Relaxed crystal structures

NaBa2CaH7 (P1), relaxed in r2SCAN:
{"group": "P1", "cell": {"a": 6.457, "b": 6.222, "c": 6.492, "alpha": 62.53, "beta": 56.89, "gamma": 61.35}, "sites": [["Ca", "1a", 0, 0, 0], ["Na", "1a", 0.5518, 0.4486, 0.4448], ["Ba", "1a", 0.2739, 0.1977, 0.2522], ["Ba", "1a", 0.7675, 0.7196, 0.7212], ["H", "1a", 0.8945, 0.0903, 0.3414], ["H", "1a", 0.6589, 0.3386, 0.0892], ["H", "1a", 0.3373, 0.803, 0.1339], ["H", "1a", 0.7329, 0.1196, 0.8031], ["H", "1a", 0.2051, 0.2928, 0.673], ["H", "1a", 0.856, 0.6508, 0.272], ["H", "1a", 0.3015, 0.7695, 0.6885]]}

LiBa2CaH7 (P1), relaxed in r2SCAN:
{"group": "P1", "cell": {"a": 6.576, "b": 5.818, "c": 6.675, "alpha": 65.77, "beta": 50.97, "gamma": 67.11}, "sites": [["Ca", "1a", 0, 0, 0], ["Li", "1a", 0.6006, 0.3988, 0.4191], ["Ba", "1a", 0.2651, 0.2238, 0.2551], ["Ba", "1a", 0.8313, 0.6966, 0.7041], ["H", "1a", 0.8679, 0.1037, 0.357], ["H", "1a", 0.6744, 0.3477, 0.1222], ["H", "1a", 0.3077, 0.788, 0.1157], ["H", "1a", 0.7653, 0.1511, 0.7974], ["H", "1a", 0.2431, 0.3012, 0.647], ["H", "1a", 0.8468, 0.6204, 0.2971], ["H", "1a", 0.2277, 0.802, 0.6545]]}

CaLa3H11 (Pm-3m), relaxed in r2SCAN:
{"group": "Pm-3m", "cell": {"a": 5.573}, "sites": [["Ca", "1a", 0, 0, 0], ["La", "3c", 0, 0.5, 0.5], ["H", "8g", 0.2652, 0.2652, 0.2652], ["H", "3d", 0.5, 0, 0]]}

CaLa3H11 (R3m), relaxed in r2SCAN:
{"group": "R3m", "cell": {"a": 7.941, "c": 9.724}, "sites": [["Ca", "3a", 0, 0, 0], ["La", "9b", 0.1605, 0.8395, 0.3169], ["H", "3a", 0, 0, 0.4175], ["H", "3a", 0, 0, 0.7372], ["H", "9b", 0.1672, 0.8328, 0.0711], ["H", "9b", 0.1687, 0.8313, 0.5701], ["H", "9b", 0.2203, 0.7797, 0.8496]]}

CaLa4H14 (I4/m), relaxed in r2SCAN:
{"group": "I4/m", "cell": {"a": 8.893, "c": 5.353}, "sites": [["Ca", "2a", 0, 0, 0], ["La", "8h", 0.1965, 0.3891, 0], ["H", "4d", 0, 0.5, 0.25], ["H", "16i", 0.0862, 0.1864, 0.2648], ["H", "8h", 0.304, 0.1195, 0]]}

CaY3H11 (R3m), relaxed in r2SCAN:
{"group": "R3m", "cell": {"a": 7.431, "c": 9.192}, "sites": [["Ca", "3a", 0, 0, 0], ["Y", "9b", 0.1574, 0.8426, 0.3224], ["H", "3a", 0, 0, 0.3933], ["H", "3a", 0, 0, 0.7356], ["H", "9b", 0.1713, 0.8287, 0.0842], ["H", "9b", 0.1611, 0.8389, 0.5742], ["H", "9b", 0.2138, 0.7862, 0.8598]]}

CaAc3H11 (R3m), relaxed in r2SCAN:
{"group": "R3m", "cell": {"a": 8.226, "c": 10.041}, "sites": [["Ca", "3a", 0, 0, 0], ["Ac", "9b", 0.1622, 0.8378, 0.3106], ["H", "3a", 0, 0, 0.4328], ["H", "3a", 0, 0, 0.7345], ["H", "9b", 0.1654, 0.8346, 0.0619], ["H", "9b", 0.1729, 0.8271, 0.5657], ["H", "9b", 0.2235, 0.7765, 0.8404]]}

CaLa2H8 (P-3m1), relaxed in r2SCAN:
{"group": "P-3m1", "cell": {"a": 3.91, "c": 9.941}, "sites": [["Ca", "1a", 0, 0, 0], ["La", "2d", "1/3", "2/3", 0.3127], ["H", "2c", 0, 0, 0.254], ["H", "2d", "1/3", "2/3", 0.5675], ["H", "2d", "1/3", "2/3", 0.0768], ["H", "2d", "1/3", "2/3", 0.7905]]}
